Relaxed point defects in Sr2GeSe4 (Pnma)

Each is one defect in a periodic cell, named by the atoms that it adds and removes. Nearby atoms may have rearranged, and its site needn't be the most stable one. Unless it was free, the lattice is the bulk crystal's, which may come from another functional.

One Se vacancy (Ge8Se31Sr16, charge -2), loosely relaxed in r2SCAN:
55
Lattice="0 9.1354 -6.8052 0 9.1354 6.8052 14.8042 0 0" pbc="T T T"
Se 9.999 8.662 -5.255
Se 6.1 11.416 -5.06
Se 13.474 11.408 -5.101
Se 2.498 8.63 -5.045
Se 14.01 6.814 -4.929
Ge 1.411 6.793 -4.031
Sr 3.466 11.164 -3.502
Sr 7.519 9.16 -3.398
Sr 7.244 4.614 -3.337
Sr 11.477 6.859 -3.244
Ge 13.443 11.411 -2.743
Se 4.702 13.469 -1.991
Se 0.858 11.426 -1.899
Se 12.14 4.116 -1.831
Se 4.983 9.297 -1.801
Se 12.358 9.544 -1.776
Se 8.379 11.486 -1.761
Se 12.347 13.287 -1.8
Se 1.325 6.811 -1.664
Se 8.803 6.843 -1.687
Se 8.182 2.366 -1.468
Se 4.717 4.13 -1.398
Ge 5.997 11.482 -0.663
Ge 5.976 2.286 -0.58
Sr 4.023 15.867 -0.287
Sr 4.112 6.995 -0.191
Sr 14.549 4.659 -0.026
Sr 0.094 13.738 -0.049
Sr 0.083 9.167 0.096
Sr 10.661 11.441 0.108
Sr 10.659 2.285 0.26
Ge 8.783 15.957 0.63
Ge 8.812 6.905 0.663
Se 6.587 16.049 1.505
Se 9.936 5.033 1.609
Se 6.612 6.9 1.553
Se 9.93 8.766 1.628
Se 9.872 14.105 1.643
Se 13.432 11.467 1.702
Se 13.962 6.909 1.818
Se 2.554 8.659 1.838
Se 2.558 14.069 1.86
Se 6.058 11.468 2.002
Ge 1.525 6.51 2.611
Sr 3.372 11.321 3.286
Sr 7.371 4.609 3.417
Sr 11.521 6.868 3.545
Sr 7.359 9.216 3.452
Ge 13.367 11.427 4.044
Se 1.264 6.887 5.034
Se 12.233 9.587 5.023
Se 0.744 11.518 4.989
Se 8.798 6.884 5.092
Se 4.85 9.532 5.338
Sr 0.005 9.095 6.752

One Ge vacancy (Ge7Se32Sr16, charge -4), relaxed in r2SCAN:
55
Lattice="0 9.1354 -6.8052 0 9.1354 6.8052 14.8042 0 0" pbc="T T T"
Se 9.974 8.496 -5.198
Se 6.033 11.417 -5.096
Se 2.403 8.773 -5.049
Se 13.423 11.419 -5.043
Se 13.953 6.83 -4.947
Ge 1.369 6.921 -4.037
Sr 7.404 9.174 -3.323
Sr 3.581 11.419 -3.264
Sr 7.407 13.66 -3.327
Sr 11.455 6.746 -3.194
Se 9.328 11.416 -2.933
Ge 13.472 11.42 -2.691
Se 4.847 9.14 -1.882
Se 4.853 13.697 -1.887
Se 12.451 9.49 -1.752
Se 0.873 11.419 -1.802
Se 12.451 13.351 -1.752
Se 12.11 4.088 -1.657
Se 1.236 6.843 -1.684
Se 8.771 6.85 -1.704
Se 1.233 15.992 -1.687
Se 4.84 4.147 -1.511
Se 8.235 2.285 -1.417
Ge 5.999 2.284 -0.603
Sr 4.096 6.913 -0.211
Sr 10.473 11.421 -0.223
Sr 4.094 15.919 -0.214
Sr 14.711 4.556 -0.011
Sr 0.071 9.177 0.095
Sr 0.068 13.661 0.097
Ge 8.787 6.981 0.637
Ge 8.784 15.858 0.635
Sr 10.416 2.284 0.801
Se 9.981 5.208 1.607
Se 6.624 6.835 1.569
Se 9.912 8.865 1.569
Se 9.908 13.975 1.569
Se 6.621 16.001 1.569
Se 13.237 11.418 1.735
Se 2.396 4.926 1.756
Se 6.112 11.416 1.803
Se 13.949 6.878 1.856
Se 2.536 8.664 1.893
Se 2.533 14.17 1.895
Ge 1.365 6.782 2.764
Sr 3.533 11.416 3.195
Sr 7.309 9.244 3.363
Sr 7.305 13.592 3.362
Sr 11.456 6.96 3.613
Ge 13.253 11.42 4.099
Se 0.711 11.42 4.879
Se 8.772 6.848 5.1
Se 12.114 9.615 5.15
Se 4.844 9.554 5.296
Sr 14.718 9.148 6.794

One interstitial Se atom (Ge8Se33Sr16, charge -2), relaxed in r2SCAN:
57
Lattice="0 9.1354 -6.8052 0 9.1354 6.8052 14.8042 0 0" pbc="T T T"
Se 9.915 8.69 -5.185
Se 6.255 11.401 -5.099
Se 13.391 11.399 -5.082
Se 14.105 6.915 -4.951
Se 2.683 8.483 -4.797
Ge 1.461 6.67 -3.957
Sr 3.322 11.407 -3.802
Sr 7.339 9.06 -3.406
Sr 11.578 6.825 -3.271
Ge 13.43 11.405 -2.754
Se 0.824 11.412 -1.87
Se 12.102 4.15 -1.819
Se 12.282 9.534 -1.842
Se 12.272 13.272 -1.849
Se 8.826 6.85 -1.738
Se 8.325 2.237 -1.578
Se 5.214 4.246 -1.591
Se 1.295 6.736 -1.606
Se 4.797 9.549 -1.62
Se 8.087 11.397 -1.581
Se 4.803 13.252 -1.622
Se 1.319 16.086 -1.598
Ge 6.125 2.259 -0.638
Ge 5.897 11.398 -0.623
Sr 4.037 6.882 -0.133
Sr 4.049 15.895 -0.111
Sr 14.784 9.135 0.043
Sr 10.624 11.399 0.001
Sr 14.767 13.692 0.035
Sr 0.343 0.221 0.116
Se 2.599 2.303 0.138
Sr 0.304 4.341 0.118
Sr 10.732 2.267 0.198
Ge 8.838 6.83 0.608
Ge 8.841 15.974 0.607
Se 6.634 6.889 1.496
Se 10.021 8.681 1.505
Se 13.18 11.407 1.546
Se 10.054 14.135 1.488
Se 6.647 15.88 1.515
Se 9.922 4.983 1.618
Se 5.985 11.409 1.724
Se 14.103 6.793 1.87
Se 2.527 8.908 1.865
Se 2.501 13.902 1.872
Se 2.652 5.183 1.995
Ge 1.472 7.017 2.854
Sr 7.541 9.153 3.33
Sr 7.603 13.627 3.344
Sr 7.35 4.599 3.403
Sr 11.567 6.86 3.538
Sr 3.282 11.404 3.789
Ge 13.089 11.399 3.913
Se 0.441 11.416 4.719
Se 12.125 9.514 5.003
Se 8.812 6.825 5.066
Se 5.181 9.413 5.234

One interstitial Se atom (Ge8Se33Sr16, charge -1, atomic moments summing to 0.6 μB), loosely relaxed in r2SCAN:
57
Lattice="0 9.1354 -6.8052 0 9.1354 6.8052 14.8042 0 0" pbc="T T T"
Se 9.954 8.67 -5.189
Se 6.244 11.412 -5.092
Se 13.345 11.399 -5.087
Se 14.086 6.935 -4.992
Se 2.684 8.529 -4.847
Ge 1.439 6.724 -4.012
Sr 3.383 11.349 -3.616
Sr 7.408 9.071 -3.399
Sr 7.408 13.714 -3.386
Sr 11.587 6.813 -3.258
Ge 13.402 11.399 -2.757
Se 0.803 11.425 -1.882
Se 12.17 4.087 -1.841
Se 12.296 9.516 -1.821
Se 12.239 13.247 -1.829
Se 1.313 6.743 -1.663
Se 8.854 6.847 -1.709
Se 8.274 2.175 -1.59
Se 5.183 4.248 -1.643
Se 4.881 9.513 -1.573
Se 8.144 11.398 -1.555
Se 4.852 13.247 -1.595
Se 1.333 16.058 -1.635
Ge 6.099 2.301 -0.629
Ge 5.959 11.394 -0.616
Sr 4.061 6.829 -0.189
Sr 4.088 15.909 -0.138
Sr 0.07 4.416 0.009
Sr 0.028 9.123 0.007
Sr 14.743 13.701 0
Sr 0.287 0.231 0.116
Sr 10.654 11.354 0.076
Sr 10.694 2.245 0.186
Se 2.519 2.699 0.399
Ge 8.827 6.829 0.638
Ge 8.844 15.966 0.621
Se 6.609 6.815 1.498
Se 10.067 14.128 1.494
Se 6.655 15.895 1.543
Se 9.953 4.985 1.606
Se 9.926 8.696 1.605
Se 13.265 11.364 1.581
Se 6.016 11.429 1.727
Se 14.059 6.808 1.849
Se 2.57 8.783 1.835
Se 2.497 13.983 1.793
Se 2.661 5.049 1.916
Ge 1.425 6.939 2.816
Sr 7.357 9.099 3.365
Sr 7.634 13.635 3.359
Sr 3.339 11.486 3.499
Sr 11.531 6.853 3.569
Ge 13.196 11.335 3.932
Se 0.581 11.412 4.687
Se 8.775 6.859 5.082
Se 12.243 9.483 5.059
Se 4.938 9.549 5.297

One interstitial Sr atom (Ge8Se32Sr17, charge +1, atomic moments summing to 0.6 μB), loosely relaxed in r2SCAN:
57
Lattice="0 9.1354 -6.8052 0 9.1354 6.8052 14.8042 0 0" pbc="T T T"
Se 9.885 8.73 -5.208
Se 13.503 11.416 -5.085
Se 2.456 8.915 -5.027
Se 13.924 6.864 -4.901
Ge 1.339 6.915 -4.011
Sr 7.383 9.131 -3.392
Sr 11.43 6.893 -3.206
Sr 3.278 11.412 -3.124
Ge 13.351 11.422 -2.733
Se 12.162 4.136 -1.815
Se 12.209 9.569 -1.801
Se 12.214 13.277 -1.8
Se 4.856 4.089 -1.689
Se 8.708 6.846 -1.695
Se 0.7 11.414 -1.724
Se 8.7 15.992 -1.693
Se 8.299 2.288 -1.569
Se 1.339 6.878 -1.635
Se 8.252 11.433 -1.591
Se 1.341 15.974 -1.614
Se 4.965 9.526 -1.472
Se 4.945 13.305 -1.465
Ge 6.139 2.286 -0.731
Ge 6.107 11.42 -0.605
Sr 4.031 6.798 -0.13
Sr 4.039 16.04 -0.136
Sr 14.611 4.66 -0.025
Sr 14.722 9.086 0.05
Sr 14.735 13.756 0.038
Sr 14.609 18.18 -0.034
Sr 3.041 2.278 0.077
Sr 10.709 11.425 0.203
Sr 10.754 2.29 0.286
Ge 8.77 6.839 0.644
Ge 8.771 16 0.646
Se 6.57 6.852 1.544
Se 5.889 2.278 1.628
Se 9.871 4.973 1.607
Se 9.936 8.681 1.574
Se 9.938 14.161 1.579
Se 6.572 15.999 1.551
Se 6.154 11.422 1.732
Se 13.452 11.427 1.717
Se 2.456 4.765 1.763
Se 2.507 8.644 1.785
Se 2.515 14.206 1.799
Se 13.914 6.84 1.899
Ge 1.339 6.784 2.799
Sr 3.276 11.415 2.898
Sr 7.356 4.582 3.407
Sr 7.453 9.113 3.364
Sr 7.449 13.733 3.365
Sr 11.426 6.816 3.595
Ge 13.286 11.421 4.041
Se 0.775 11.421 4.924
Se 12.155 9.574 4.988
Se 4.861 9.614 5.116

One interstitial Ge atom (Ge9Se32Sr16, charge +4), relaxed in r2SCAN:
57
Lattice="0 9.1354 -6.8052 0 9.1354 6.8052 14.8042 0 0" pbc="T T T"
Sr 14.747 9.049 -6.74
Se 9.883 8.708 -5.259
Se 2.559 8.77 -5.197
Se 14.082 6.862 -4.785
Ge 1.549 6.962 -4.067
Sr 7.104 4.68 -3.467
Sr 7.315 9.162 -3.497
Sr 3.276 11.225 -3.45
Sr 11.459 6.987 -3.304
Sr 7.176 13.672 -3.214
Ge 13.197 11.658 -2.604
Se 11.999 9.783 -1.886
Se 0.617 11.471 -1.9
Se 8.814 6.882 -1.773
Se 1.679 7.276 -1.747
Se 1.143 15.889 -1.749
Se 8.804 15.915 -1.718
Se 7.932 2.468 -1.591
Se 4.508 4.107 -1.596
Se 8.184 11.374 -1.609
Se 12.193 13.496 -1.599
Se 12.721 4.384 -1.547
Se 4.904 9.483 -1.524
Se 4.739 13.151 -1.471
Ge 5.745 2.286 -0.659
Sr 1.1 4.579 -0.599
Ge 6.027 11.35 -0.619
Sr 4.027 15.952 -0.277
Sr 4.34 6.892 -0.063
Sr 14.515 9.121 -0.15
Sr 10.298 2.129 0.101
Sr 0.031 13.676 0.178
Sr 10.511 11.584 0.27
Ge 9.008 7.058 0.504
Ge 8.753 15.966 0.63
Ge 12.565 4.668 0.849
Se 6.53 16.069 1.408
Se 10.257 5.021 1.481
Se 6.943 6.727 1.543
Se 13.959 6.461 1.563
Se 10.168 8.756 1.596
Se 5.918 2.335 1.681
Se 13.191 2.536 1.702
Se 2.203 8.569 1.7
Se 6.203 11.323 1.708
Se 9.816 14.17 1.741
Se 2.834 4.905 1.932
Se 13.288 11.501 1.859
Se 2.599 14.163 1.878
Ge 1.561 6.627 2.802
Sr 3.394 11.299 2.978
Sr 7.482 9.12 3.481
Sr 11.57 6.994 3.729
Ge 13.549 11.277 4.136
Se 0.941 11.059 4.852
Se 4.785 9.519 5.109
Se 12.203 9.666 5.15

One interstitial Ge atom (Ge9Se32Sr16, charge +2), relaxed in r2SCAN:
57
Lattice="0 9.1354 -6.8052 0 9.1354 6.8052 14.8042 0 0" pbc="T T T"
Sr 14.789 9.143 -6.794
Ge 7.357 9.174 -6.756
Se 9.767 8.757 -5.232
Se 6.132 11.271 -5.192
Se 13.455 11.425 -5.09
Se 13.995 6.855 -4.962
Se 2.555 8.669 -5.018
Ge 1.381 6.849 -4.048
Sr 3.231 11.378 -3.618
Sr 7.404 13.697 -3.38
Sr 11.586 6.878 -3.172
Sr 7.477 9.037 -3.04
Ge 13.379 11.44 -2.752
Se 0.77 11.424 -1.854
Se 12.26 4.168 -1.826
Se 12.243 9.572 -1.818
Se 12.219 13.277 -1.79
Se 4.748 4.216 -1.685
Se 8.853 6.683 -1.663
Se 1.323 6.857 -1.71
Se 4.82 13.284 -1.702
Se 1.287 15.983 -1.701
Se 8.16 2.248 -1.562
Se 4.83 9.588 -1.584
Se 8.172 11.492 -1.447
Ge 5.893 2.461 -0.725
Ge 5.926 11.475 -0.666
Sr 3.964 15.882 -0.197
Sr 3.998 6.902 -0.147
Sr 14.784 4.586 0.014
Sr 14.786 9.135 0.002
Sr 14.763 13.692 0.004
Sr 10.788 2.392 0.191
Sr 10.763 11.368 0.187
Ge 8.841 6.774 0.687
Ge 8.852 15.842 0.71
Se 6.598 6.748 1.476
Se 9.925 8.672 1.599
Se 6.586 16.061 1.565
Se 9.963 4.976 1.722
Se 13.449 11.407 1.724
Se 5.915 11.54 1.683
Se 9.991 14.085 1.683
Se 2.524 4.99 1.814
Se 2.51 8.7 1.841
Se 2.498 14.106 1.826
Se 13.98 6.858 1.863
Ge 1.365 6.833 2.766
Sr 7.295 9.196 3.109
Sr 3.169 11.398 3.176
Sr 7.367 13.704 3.39
Sr 11.53 6.893 3.641
Ge 13.386 11.425 4.062
Se 12.221 9.601 5.035
Se 0.77 11.431 4.981
Se 8.652 6.987 5.183
Se 4.961 9.545 5.253

One interstitial Ge atom (Ge9Se32Sr16, charge +3, atomic moments summing to 0.7 μB), relaxed in r2SCAN:
57
Lattice="0 9.1354 -6.8052 0 9.1354 6.8052 14.8042 0 0" pbc="T T T"
Se 9.912 8.678 -5.219
Se 2.53 8.776 -5.161
Se 14.053 6.841 -4.837
Ge 1.507 6.936 -4.086
Sr 3.305 11.299 -3.491
Sr 7.121 4.676 -3.448
Sr 7.361 9.151 -3.445
Sr 11.462 6.908 -3.26
Sr 7.24 13.688 -3.271
Ge 13.223 11.605 -2.66
Se 12.052 9.724 -1.891
Se 0.647 11.448 -1.943
Se 1.609 7.171 -1.755
Se 8.788 6.834 -1.717
Se 1.214 15.948 -1.718
Se 8.8 15.939 -1.698
Se 7.983 2.473 -1.581
Se 4.549 4.112 -1.565
Se 12.644 4.269 -1.633
Se 4.902 9.527 -1.555
Se 8.198 11.4 -1.593
Se 12.196 13.438 -1.646
Se 4.789 13.203 -1.506
Ge 5.797 2.295 -0.646
Ge 6.031 11.386 -0.63
Sr 0.971 4.535 -0.471
Sr 4.042 15.987 -0.268
Sr 4.277 6.927 -0.1
Sr 14.594 9.121 -0.119
Sr 14.724 18.205 0.042
Sr 10.37 2.098 0.096
Sr 0.042 13.677 0.101
Sr 10.563 11.525 0.26
Ge 8.918 6.958 0.585
Ge 8.762 15.959 0.648
Ge 12.474 4.765 0.84
Se 6.543 16.078 1.444
Se 10.024 4.951 1.595
Se 6.8 6.815 1.58
Se 10.122 8.694 1.592
Se 5.972 2.307 1.691
Se 13.211 2.571 1.673
Se 14.052 6.545 1.682
Se 2.318 8.654 1.708
Se 6.185 11.349 1.702
Se 9.813 14.134 1.728
Se 13.347 11.443 1.768
Se 2.598 14.168 1.839
Se 2.827 4.989 1.938
Ge 1.517 6.728 2.79
Sr 3.392 11.331 3.019
Sr 7.498 9.149 3.478
Sr 11.553 6.954 3.711
Ge 13.525 11.307 4.079
Se 0.922 11.087 4.835
Se 4.827 9.537 5.121
Se 12.208 9.633 5.07

One interstitial Ge atom (Ge9Se32Sr16, charge +1, atomic moments summing to 0.6 μB), loosely relaxed in r2SCAN:
57
Lattice="0 9.1354 -6.8052 0 9.1354 6.8052 14.8042 0 0" pbc="T T T"
Sr 14.795 9.139 -6.797
Se 9.795 8.769 -5.205
Se 13.414 11.408 -5.103
Se 13.982 6.843 -4.987
Se 2.537 8.663 -5.011
Se 6.219 11.145 -4.998
Ge 1.367 6.829 -4.062
Sr 3.318 11.345 -3.586
Sr 7.466 13.619 -3.358
Sr 11.553 6.886 -3.211
Sr 7.452 8.996 -3.031
Ge 13.377 11.419 -2.762
Se 4.707 4.485 -2.03
Se 0.781 11.413 -1.891
Se 12.271 4.158 -1.84
Se 12.247 9.563 -1.799
Se 12.219 13.254 -1.799
Se 1.284 6.848 -1.721
Se 4.864 13.266 -1.659
Se 8.871 6.675 -1.642
Se 8.094 2.298 -1.524
Se 4.825 9.565 -1.509
Se 8.196 11.421 -1.396
Ge 5.743 2.731 -0.689
Ge 5.955 11.444 -0.614
Sr 4.006 6.858 -0.176
Sr 3.999 15.915 -0.206
Sr 14.775 4.567 0.016
Sr 14.802 9.133 -0.013
Sr 14.761 13.69 -0.038
Ge 7.172 0.249 0.121
Sr 10.733 2.351 0.135
Sr 10.769 11.373 0.23
Ge 8.834 6.762 0.704
Ge 8.822 15.928 0.666
Se 6.6 6.704 1.515
Se 9.897 8.668 1.628
Se 9.998 14.143 1.61
Se 6.579 16.039 1.564
Se 9.991 4.956 1.694
Se 13.487 11.407 1.717
Se 5.963 11.481 1.725
Se 2.521 4.96 1.813
Se 2.517 8.688 1.822
Se 2.461 14.101 1.76
Se 13.988 6.854 1.855
Ge 1.378 6.827 2.753
Sr 3.21 11.418 3.167
Sr 7.289 9.139 3.258
Sr 7.437 13.696 3.348
Sr 11.513 6.87 3.631
Ge 13.413 11.424 4.057
Se 12.256 9.585 5.009
Se 0.797 11.424 4.979
Se 1.304 6.844 5.092
Se 8.698 6.91 5.131
Se 4.903 9.613 5.327

Se in place of one Sr atom (Ge8Se33Sr15, charge -2), relaxed in r2SCAN:
56
Lattice="0 9.1354 -6.8052 0 9.1354 6.8052 14.8042 0 0" pbc="T T T"
Sr 0.31 9.447 -6.356
Se 9.88 8.737 -5.172
Se 2.902 8.265 -4.856
Se 14.084 6.968 -4.832
Ge 1.505 6.549 -4.053
Se 1.746 10.154 -3.576
Sr 7.225 9.115 -3.421
Sr 7.574 13.564 -3.32
Sr 11.494 6.943 -3.174
Ge 13.227 11.644 -2.738
Se 0.669 12.021 -2.128
Se 12.284 4.195 -1.809
Se 11.971 13.407 -1.759
Se 8.209 2.239 -1.657
Se 0.858 2.462 -1.722
Se 1.486 6.542 -1.708
Se 8.751 6.856 -1.682
Se 12.397 9.66 -1.721
Se 4.993 13.137 -1.683
Se 4.925 4.109 -1.567
Se 8.274 11.241 -1.479
Se 4.929 9.394 -1.431
Ge 6.056 2.239 -0.597
Sr 0.541 9.307 -0.619
Ge 6.02 11.303 -0.634
Sr 4.037 15.72 -0.405
Sr 4.112 6.741 -0.028
Sr 14.547 13.904 -0.005
Sr 10.641 2.285 0.074
Sr 14.71 4.677 0.216
Sr 10.755 11.408 0.297
Ge 8.809 15.994 0.647
Ge 8.818 6.825 0.667
Se 6.573 15.954 1.451
Se 10.071 5.042 1.579
Se 6.655 6.683 1.628
Se 14.012 7.313 1.635
Se 9.867 8.735 1.628
Se 2.403 13.824 1.589
Se 6.075 2.311 1.704
Se 13.148 2.423 1.729
Se 2.609 8.85 1.735
Se 6.081 11.419 1.734
Se 13.549 11.445 1.732
Se 9.966 14.171 1.656
Se 2.404 5.135 1.996
Ge 1.334 7.084 2.708
Sr 3.344 11.387 3.307
Sr 7.308 9.073 3.393
Sr 7.383 13.714 3.388
Sr 11.618 7.03 3.533
Ge 13.507 11.489 4.088
Se 8.854 6.871 5.105
Se 1.195 7.138 5.094
Se 12.468 9.615 5.122
Se 4.878 9.502 5.286

Se in place of one Sr atom (Ge8Se33Sr15, charge -1, atomic moments summing to 0.6 μB), relaxed in r2SCAN:
56
Lattice="0 9.1354 -6.8052 0 9.1354 6.8052 14.8042 0 0" pbc="T T T"
Se 9.83 8.729 -5.163
Se 13.36 11.461 -5.058
Se 14.076 7.103 -4.802
Se 2.845 8.411 -4.845
Ge 1.471 6.646 -4.004
Sr 7.135 9.1 -3.498
Sr 7.527 13.566 -3.375
Sr 11.46 6.935 -3.173
Se 2.16 10.191 -3.216
Ge 13.369 11.574 -2.717
Se 0.769 12.023 -1.931
Se 0.842 2.501 -1.791
Se 12.25 4.177 -1.801
Se 4.914 13.186 -1.752
Se 12.073 13.347 -1.823
Se 1.456 6.614 -1.672
Se 8.705 6.882 -1.711
Se 12.462 9.621 -1.722
Se 8.24 2.21 -1.615
Se 4.962 4.127 -1.612
Se 4.747 9.478 -1.493
Se 8.173 11.205 -1.531
Ge 5.939 11.383 -0.68
Ge 6.058 2.247 -0.617
Sr 0.472 9.317 -0.37
Sr 4.085 15.766 -0.4
Sr 4.092 6.701 -0.024
Sr 10.7 2.257 0.144
Sr 14.489 13.94 0.102
Sr 0.273 0.222 0.152
Sr 14.698 4.679 0.194
Sr 10.716 11.385 0.199
Ge 8.812 6.825 0.634
Ge 8.809 15.974 0.622
Se 6.578 15.873 1.444
Se 10.047 5.028 1.561
Se 6.648 6.72 1.594
Se 9.88 8.724 1.593
Se 2.401 13.955 1.629
Se 10.007 14.161 1.596
Se 5.996 2.321 1.684
Se 14.021 7.264 1.711
Se 6.04 11.423 1.68
Se 13.49 11.431 1.723
Se 2.649 8.8 1.817
Se 2.4 5.074 1.981
Ge 1.361 7.019 2.734
Sr 3.349 11.434 3.282
Sr 7.32 9.09 3.373
Sr 7.452 13.666 3.382
Sr 11.576 6.994 3.527
Ge 13.468 11.489 4.075
Se 8.829 6.849 5.082
Se 1.228 7.041 5.117
Se 12.457 9.592 5.106
Se 4.869 9.526 5.25

Sr in place of one Se atom (Ge8Se31Sr17, charge +2), loosely relaxed in r2SCAN:
56
Lattice="0 9.1354 -6.8052 0 9.1354 6.8052 14.8042 0 0" pbc="T T T"
Se 6.473 6.967 -5.141
Se 2.535 8.755 -5.107
Sr 6.879 9.971 -5.109
Se 9.716 8.91 -4.795
Ge 1.4 6.86 -4.173
Sr 3.04 11.417 -3.615
Sr 7.232 4.497 -3.301
Sr 11.722 6.878 -3.259
Ge 13.243 11.437 -2.831
Se 5.423 9.592 -2.116
Se 4.564 4.19 -1.862
Se 12.336 4.163 -1.884
Se 0.623 11.232 -1.901
Se 1.237 6.93 -1.838
Se 11.978 9.671 -1.788
Se 12.291 13.368 -1.837
Se 8.321 11.887 -1.744
Se 4.722 13.244 -1.735
Sr 8.534 8.928 -1.616
Se 9.201 6.061 -1.487
Se 7.816 2.295 -1.084
Ge 6.115 11.538 -0.882
Ge 5.337 2.375 -0.486
Sr 4.011 6.897 -0.405
Sr 4.01 16.041 -0.303
Sr 0.102 4.507 -0.142
Sr 0.091 13.651 -0.115
Sr 14.54 9.043 0.01
Sr 10.681 2.444 0.088
Sr 10.758 11.766 0.258
Ge 8.884 6.565 0.789
Ge 8.711 16.166 0.884
Se 6.62 6.991 1.384
Se 9.933 8.659 1.36
Se 6.108 11.395 1.463
Se 13.382 2.259 1.642
Se 2.412 8.673 1.58
Se 13.453 11.445 1.648
Se 2.616 4.976 1.674
Se 2.571 14.167 1.699
Se 14.031 15.963 1.667
Se 13.97 6.657 1.787
Se 9.825 14.296 1.77
Se 9.802 4.849 2.077
Ge 1.392 6.792 2.614
Sr 3.264 11.341 2.965
Sr 7.447 9.344 3.451
Sr 11.551 6.947 3.59
Sr 7.263 5.202 3.764
Ge 13.432 11.426 3.991
Se 0.842 11.358 4.816
Se 1.332 6.808 4.953
Se 4.76 9.517 4.964
Se 12.205 9.635 4.957
Se 8.875 7.241 5.343
Sr 14.798 9.126 6.665

Sr in place of one Se atom (Ge8Se31Sr17, charge +4), relaxed in r2SCAN:
56
Lattice="0 9.1354 -6.8052 0 9.1354 6.8052 14.8042 0 0" pbc="T T T"
Se 9.791 8.8 -5.015
Se 2.546 8.746 -4.933
Se 13.798 7.411 -4.673
Se 14.593 11.645 -4.26
Ge 1.231 6.987 -4.004
Sr 6.989 9.091 -3.459
Sr 7.691 13.576 -3.297
Sr 11.24 6.968 -2.954
Ge 13.012 11.534 -2.664
Sr 2.723 12.402 -2.606
Se 12.228 4.052 -1.78
Se 1.424 6.853 -1.673
Se 8.424 6.852 -1.671
Se 11.905 13.307 -1.744
Se 1.394 15.27 -1.698
Se 4.867 4.101 -1.622
Se 4.409 9.905 -1.562
Se 8.857 16.023 -1.64
Se 12.432 9.647 -1.514
Se 8.105 11.122 -1.529
Se 5.211 13.533 -1.466
Ge 6.156 2.28 -0.698
Ge 5.948 11.448 -0.61
Sr 4.248 6.973 -0.256
Sr 14.665 4.668 -0.035
Sr 4.088 15.96 -0.03
Sr 10.588 2.203 0.186
Sr 0.238 9.064 0.179
Sr 3.163 2.223 0.365
Sr 10.449 11.339 0.364
Ge 8.669 6.746 0.653
Sr 13.842 13.932 0.696
Ge 8.891 16.026 0.695
Se 10.036 4.978 1.494
Se 6.668 15.853 1.513
Se 5.971 2.364 1.645
Se 2.601 4.954 1.615
Se 9.76 8.642 1.575
Se 10.15 14.215 1.641
Se 6.542 6.558 1.662
Se 6.044 11.36 1.725
Se 2 14.156 1.689
Se 13.369 11.145 1.826
Se 14.038 6.862 1.94
Se 2.662 8.563 2.041
Ge 1.429 6.694 2.796
Sr 3.289 11.536 3.067
Sr 7.234 8.952 3.374
Sr 7.475 13.629 3.352
Sr 11.418 6.97 3.498
Ge 13.362 11.311 4.173
Se 8.261 11.273 5.126
Se 0.84 11.38 5.06
Se 12.327 9.467 5.213
Se 4.781 9.606 5.237
Sr 0.18 8.746 6.505

Sr in place of one Se atom (Ge8Se31Sr17, charge -2), loosely relaxed in r2SCAN:
56
Lattice="0 9.1354 -6.8052 0 9.1354 6.8052 14.8042 0 0" pbc="T T T"
Se 14.04 6.953 -5.063
Se 2.584 8.758 -5.093
Se 9.295 10.095 -4.762
Ge 1.446 6.874 -4.126
Sr 11.414 6.554 -3.587
Sr 3.247 11.383 -3.478
Sr 7.165 8.784 -3.277
Ge 13.319 11.299 -2.948
Se 12.409 4.071 -2.057
Se 8.903 6.778 -2.05
Se 12.39 9.329 -2.012
Se 0.71 11.47 -1.98
Se 12.117 13.119 -2.015
Se 1.569 6.815 -1.802
Se 7.899 11.345 -1.813
Se 4.855 4.381 -1.693
Se 4.702 9.323 -1.476
Se 8.014 2.439 -1.372
Se 4.545 13.028 -1.225
Sr 7.644 14.277 -1.093
Ge 5.849 11.194 -0.574
Ge 5.709 2.461 -0.396
Sr 4.058 16.083 -0.391
Sr 10.822 2.138 -0.168
Sr 0.066 4.546 -0.209
Sr 0.152 9.059 -0.201
Sr 10.624 11.076 -0.053
Sr 14.608 13.713 -0.126
Ge 8.473 6.617 0.444
Sr 4.72 6.654 0.499
Se 10.28 5.01 1.098
Ge 9.19 16.459 1.089
Se 9.792 13.715 1.245
Se 6.667 15.983 1.255
Se 13.532 2.224 1.51
Se 9.557 8.609 1.482
Se 13.481 11.295 1.454
Se 2.456 14.182 1.571
Se 2.498 4.858 1.736
Se 14.047 6.804 1.678
Se 6.154 11.146 1.748
Sr 7.771 3.575 1.846
Se 2.611 8.626 1.753
Ge 1.413 6.793 2.636
Se 6.349 6.14 3.11
Sr 3.444 11.586 3.13
Sr 11.396 6.824 3.221
Sr 7.464 13.63 3.284
Sr 7.387 8.992 3.71
Ge 13.519 11.344 3.796
Se 12.459 9.453 4.722
Se 0.902 11.398 4.732
Se 1.307 6.745 4.979
Se 4.703 9.728 5.204
Se 9.464 7.573 5.479
Sr 0.119 9.143 6.616
